Relaxed surfaces of LaSrC4 (P2/c)

Miller indices refer to the conventional cell with roughly a = 7.0 Å, b = 4.4 Å, c = 7.4 Å, beta = 105.5°. A slab's termination, or an adsorbate's site, needn't be the most stable one. Unless it was free, the lattice is the bulk crystal's, which may come from another functional.

A (10-1) slab (16 C, 4 La and 4 Sr atoms), relaxed in r2SCAN:
24
Lattice="4.3869 0 0 0 8.6999 0 0 0 24.3431" pbc="T T F"
C 0.634 7.38 7.773
C 1.57 2.885 7.896
C 1.607 8.166 7.946
C 0.601 3.699 7.974
Sr 2.99 5.547 7.987
La 3.591 1.198 8.095
C 3.784 0.918 10.677
C 2.835 5.197 10.737
C 2.824 1.753 10.762
La 0.881 3.495 10.797
C 3.814 6.006 10.805
Sr 1.388 7.814 10.789
C 0.573 3.198 13.538
La 3.506 5.709 13.546
Sr 2.999 1.39 13.554
C 1.552 4.008 13.606
C 1.563 7.451 13.581
C 0.603 8.287 13.666
La 0.796 8.007 16.248
C 2.78 1.038 16.397
Sr 1.397 3.657 16.356
C 3.786 5.505 16.369
C 2.817 6.319 16.447
C 3.753 1.824 16.57

A (111) slab (32 C, 8 La and 8 Sr atoms), relaxed in r2SCAN:
48
Lattice="8.2574 0 0 0.7211 8.4885 0 0 0 26.2187" pbc="T T F"
C 6.243 7.2 7.901
C 2.216 7.266 7.938
Sr 8.065 5.278 8.305
C 5.981 3.524 8.398
La 3.905 5.277 8.406
C 5.096 2.631 8.536
C 1.953 3.532 8.491
C 1.061 2.63 8.574
Sr 7.273 0.888 8.772
La 3.123 0.935 8.871
C 5.629 7.494 8.96
C 1.664 7.418 9.066
C 3.628 5.286 10.898
C 7.822 5.299 10.917
Sr 5.62 3.291 11.416
C 3.587 1.514 11.489
La 1.451 3.325 11.464
C 2.737 0.567 11.595
C 6.971 0.558 11.627
C 7.813 1.51 11.574
La 1.539 7.289 11.742
Sr 5.69 7.266 11.767
C 3.454 5.315 12.158
C 7.674 5.28 12.182
C 1.305 3.209 14.037
C 5.525 3.173 14.061
Sr 3.289 1.222 14.452
La 7.439 1.199 14.477
C 1.165 6.979 14.645
C 2.008 7.93 14.592
C 6.241 7.922 14.624
C 5.391 6.975 14.73
Sr 3.358 5.198 14.803
La 7.528 5.164 14.754
C 1.156 3.19 15.301
C 5.351 3.203 15.321
C 7.315 1.071 17.153
C 3.349 0.994 17.259
La 5.856 7.553 17.348
Sr 1.706 7.601 17.447
C 7.918 5.858 17.644
C 7.025 4.957 17.728
C 3.882 5.858 17.682
La 5.074 3.212 17.812
C 2.997 4.964 17.82
Sr 0.913 3.21 17.913
C 6.762 1.223 18.281
C 2.736 1.289 18.317
